Relaxed structures: Fm-3m Mg2Si(110) on P-43m Cu3TaSe4(110)

3 cells of Mg2Si(110) on 2 of Cu3TaSe4(110), with [1-1-2] along [1-10]; the film is strained by +2.6% and +2.6% in the plane and −1.0% along its normal. The learned potential PET-MAD placed the film on the substrate, for up to three pairs of terminations. DFT then relaxed up to 6 Å on each side of the interface, with the rest of the substrate held and the rest of the film rigid, and the same atoms of each slab alone.

The interface (30 Cu, 60 Mg, 40 Se, 30 Si and 10 Ta atoms), relaxed in r2SCAN+rVV10:
170
Lattice="0 7.947 0 -11.2388 0 0 0 0 56" pbc="T T F"
Se -6.952 4.203 7.457
Se -1.333 4.203 7.457
Cu -8.183 6.09 7.953
Cu -2.563 6.09 7.953
Se -9.832 2.013 9.405
Se -4.212 2.013 9.405
Ta -8.425 3.965 9.422
Ta -2.805 3.965 9.422
Cu -11.23 3.996 9.474
Cu -5.61 3.996 9.474
Se -9.85 6.023 9.568
Se -4.231 6.023 9.568
Se -7.018 0.001 11.446
Se -1.399 0.001 11.446
Cu -8.491 1.962 11.426
Cu -2.872 1.962 11.426
Se -7.035 3.929 11.437
Se -1.415 3.929 11.437
Cu -8.383 5.931 11.495
Cu -2.764 5.931 11.495
Ta -8.429 0 13.441
Cu -5.619 0 13.441
Ta -2.81 0 13.441
Cu 0 0 13.441
Se -9.842 1.998 13.441
Se -4.222 1.998 13.441
Se -9.842 5.949 13.441
Se -4.222 5.949 13.441
Se -7.017 0 15.439
Se -1.397 0 15.439
Cu -8.429 1.987 15.428
Cu -2.81 1.987 15.428
Se -7.017 3.973 15.417
Se -1.397 3.973 15.417
Cu -8.429 5.96 15.428
Cu -2.81 5.96 15.428
Se -9.842 1.976 17.415
Se -4.222 1.976 17.415
Ta -8.429 3.973 17.415
Cu -5.619 3.973 17.415
Ta -2.81 3.973 17.415
Cu 0 3.973 17.415
Se -9.842 5.971 17.415
Se -4.222 5.971 17.415
Se -7.017 0 19.39
Se -1.397 0 19.39
Cu -8.429 1.987 19.401
Cu -2.81 1.987 19.401
Se -7.017 3.973 19.412
Se -1.397 3.973 19.412
Cu -8.429 5.96 19.401
Cu -2.81 5.96 19.401
Ta -8.429 0 21.388
Cu -5.619 0 21.388
Ta -2.81 0 21.388
Cu 0 0 21.388
Se -9.842 1.998 21.388
Se -4.222 1.998 21.388
Se -9.842 5.949 21.388
Se -4.222 5.949 21.388
Se -1.412 3.974 23.242
Cu -8.322 5.861 23.325
Cu -2.822 5.937 23.3
Se -7.03 0.001 23.387
Cu -2.759 1.95 23.385
Cu -8.519 1.977 23.436
Se -1.391 7.905 23.386
Se -7.04 3.851 23.507
Se -4.49 5.799 25.093
Se -9.848 6.041 25.13
Cu -11.23 4.125 25.183
Ta -2.788 4.044 25.261
Se -9.986 2.093 25.361
Cu -5.561 3.606 25.417
Se -3.869 1.882 25.568
Ta -8.421 3.968 25.597
Cu -3.356 6.062 27.106
Cu -8.661 6.319 27.079
Se -1.414 4.673 27.16
Se -6.834 2.717 27.279
Mg -9.677 0.682 27.694
Si -8.066 4.603 28.364
Mg -3.283 1.623 28.496
Mg -6.964 7.419 28.619
Si -0.628 1.55 28.778
Mg -5.316 4.605 28.772
Mg -10.67 3.91 28.885
Mg -1.501 7.037 28.88
Si -4.292 7.076 28.875
Mg -7.148 2.979 30.815
Si -4.317 3.031 30.762
Mg -10.765 0.416 30.897
Si -7.987 0.398 30.928
Mg -1.508 2.923 30.904
Si -0.475 5.571 30.885
Mg -8.959 5.782 30.898
Mg -5.205 0.414 30.999
Mg -3.309 5.638 30.964
Mg -8.929 1.688 33.119
Mg -3.313 1.671 33.126
Si -0.525 1.67 33.147
Mg -10.819 4.298 33.105
Si -8.012 4.343 33.064
Mg -5.228 4.329 33.074
Mg -7.053 6.993 33.118
Si -4.238 6.98 33.148
Mg -1.416 6.974 33.109
Mg -10.811 0.353 35.332
Si -8.007 0.358 35.331
Mg -5.2 0.364 35.33
Mg -7.065 3.002 35.332
Si -4.26 3.007 35.331
Mg -1.454 3.013 35.33
Mg -8.946 5.662 35.33
Mg -3.319 5.651 35.332
Si -0.514 5.656 35.331
Mg -8.946 1.689 37.542
Mg -3.319 1.678 37.544
Si -0.514 1.683 37.543
Mg -10.811 4.327 37.544
Si -8.007 4.332 37.543
Mg -5.2 4.338 37.542
Mg -7.065 6.976 37.544
Si -4.26 6.98 37.543
Mg -1.454 6.987 37.542
Mg -10.811 0.353 39.756
Si -8.007 0.358 39.755
Mg -5.2 0.364 39.755
Mg -7.065 3.002 39.756
Si -4.26 3.007 39.755
Mg -1.454 3.013 39.755
Mg -8.946 5.662 39.755
Mg -3.319 5.651 39.756
Si -0.514 5.656 39.755
Mg -8.946 1.689 41.967
Mg -3.319 1.678 41.968
Si -0.514 1.683 41.967
Mg -10.811 4.327 41.968
Si -8.007 4.332 41.967
Mg -5.2 4.338 41.967
Mg -7.065 6.976 41.968
Si -4.26 6.98 41.967
Mg -1.454 6.987 41.967
Mg -10.811 0.353 44.18
Si -8.007 0.358 44.179
Mg -5.2 0.364 44.179
Mg -7.065 3.002 44.18
Si -4.26 3.007 44.179
Mg -1.454 3.013 44.179
Mg -8.946 5.662 44.179
Mg -3.319 5.651 44.18
Si -0.514 5.656 44.179
Mg -8.934 1.671 46.401
Mg -3.332 1.694 46.402
Si -0.514 1.684 46.438
Mg -10.825 4.343 46.402
Si -8.006 4.333 46.438
Mg -5.188 4.32 46.401
Mg -7.079 6.992 46.402
Si -4.26 6.982 46.438
Mg -1.442 6.969 46.401
Mg -10.718 0.221 48.479
Mg -5.291 0.489 48.478
Mg -6.972 2.87 48.479
Mg -1.545 3.138 48.478
Mg -3.225 5.519 48.479
Mg -9.037 5.787 48.478
Si -8.005 0.356 48.596
Si -4.259 3.005 48.596
Si -0.513 5.654 48.596

The strained slab of Fm-3m Mg2Si(110) alone (60 Mg and 30 Si atoms), relaxed in r2SCAN+rVV10:
90
Lattice="0 7.947 0 -11.2388 0 0 0 0 33.6" pbc="T T F"
Si -0.522 1.672 6.849
Si -8.014 4.321 6.849
Si -4.268 6.97 6.849
Mg -3.235 1.537 6.96
Mg -9.048 1.807 6.96
Mg -10.728 4.186 6.96
Mg -5.301 4.456 6.96
Mg -6.982 6.835 6.96
Mg -1.555 7.104 6.96
Si -8.014 0.347 9.002
Si -4.268 2.996 9.002
Si -0.522 5.645 9.002
Mg -5.194 0.332 9.052
Mg -10.835 0.362 9.052
Mg -7.088 3.011 9.052
Mg -1.448 2.981 9.052
Mg -8.941 5.63 9.052
Mg -3.342 5.66 9.052
Mg -8.963 1.684 11.259
Mg -3.318 1.657 11.258
Si -0.521 1.67 11.284
Mg -10.811 4.306 11.258
Si -8.014 4.319 11.284
Mg -5.217 4.333 11.259
Mg -7.065 6.955 11.258
Si -4.268 6.968 11.284
Mg -1.471 6.982 11.259
Mg -10.819 0.34 13.47
Si -8.015 0.345 13.469
Mg -5.208 0.351 13.468
Mg -7.073 2.989 13.47
Si -4.268 2.994 13.469
Mg -1.462 3 13.468
Mg -8.954 5.649 13.468
Mg -3.327 5.638 13.47
Si -0.522 5.643 13.469
Mg -8.954 1.675 15.681
Mg -3.327 1.664 15.682
Si -0.522 1.669 15.681
Mg -10.819 4.313 15.682
Si -8.015 4.318 15.681
Mg -5.208 4.324 15.681
Mg -7.073 6.962 15.682
Si -4.268 6.967 15.681
Mg -1.462 6.973 15.681
Mg -10.819 0.34 17.894
Si -8.015 0.345 17.893
Mg -5.208 0.351 17.893
Mg -7.073 2.989 17.894
Si -4.268 2.994 17.893
Mg -1.462 3 17.893
Mg -8.954 5.649 17.893
Mg -3.327 5.638 17.894
Si -0.522 5.643 17.893
Mg -8.954 1.675 20.105
Mg -3.327 1.664 20.106
Si -0.522 1.669 20.105
Mg -10.819 4.313 20.106
Si -8.015 4.318 20.105
Mg -5.208 4.324 20.105
Mg -7.073 6.962 20.106
Si -4.268 6.967 20.105
Mg -1.462 6.973 20.105
Mg -10.819 0.34 22.318
Si -8.015 0.345 22.317
Mg -5.208 0.351 22.317
Mg -7.073 2.989 22.318
Si -4.268 2.994 22.317
Mg -1.462 3 22.317
Mg -8.954 5.649 22.317
Mg -3.327 5.638 22.318
Si -0.522 5.643 22.317
Mg -8.942 1.658 24.539
Mg -3.34 1.68 24.54
Mg -10.833 4.33 24.54
Mg -5.196 4.307 24.539
Mg -7.087 6.978 24.54
Mg -1.45 6.956 24.539
Si -0.522 1.671 24.576
Si -8.014 4.32 24.576
Si -4.268 6.969 24.576
Mg -10.726 0.208 26.617
Mg -5.299 0.476 26.616
Mg -6.98 2.857 26.617
Mg -1.553 3.125 26.616
Mg -3.234 5.506 26.617
Mg -9.046 5.774 26.616
Si -8.014 0.342 26.734
Si -4.267 2.991 26.734
Si -0.521 5.64 26.734
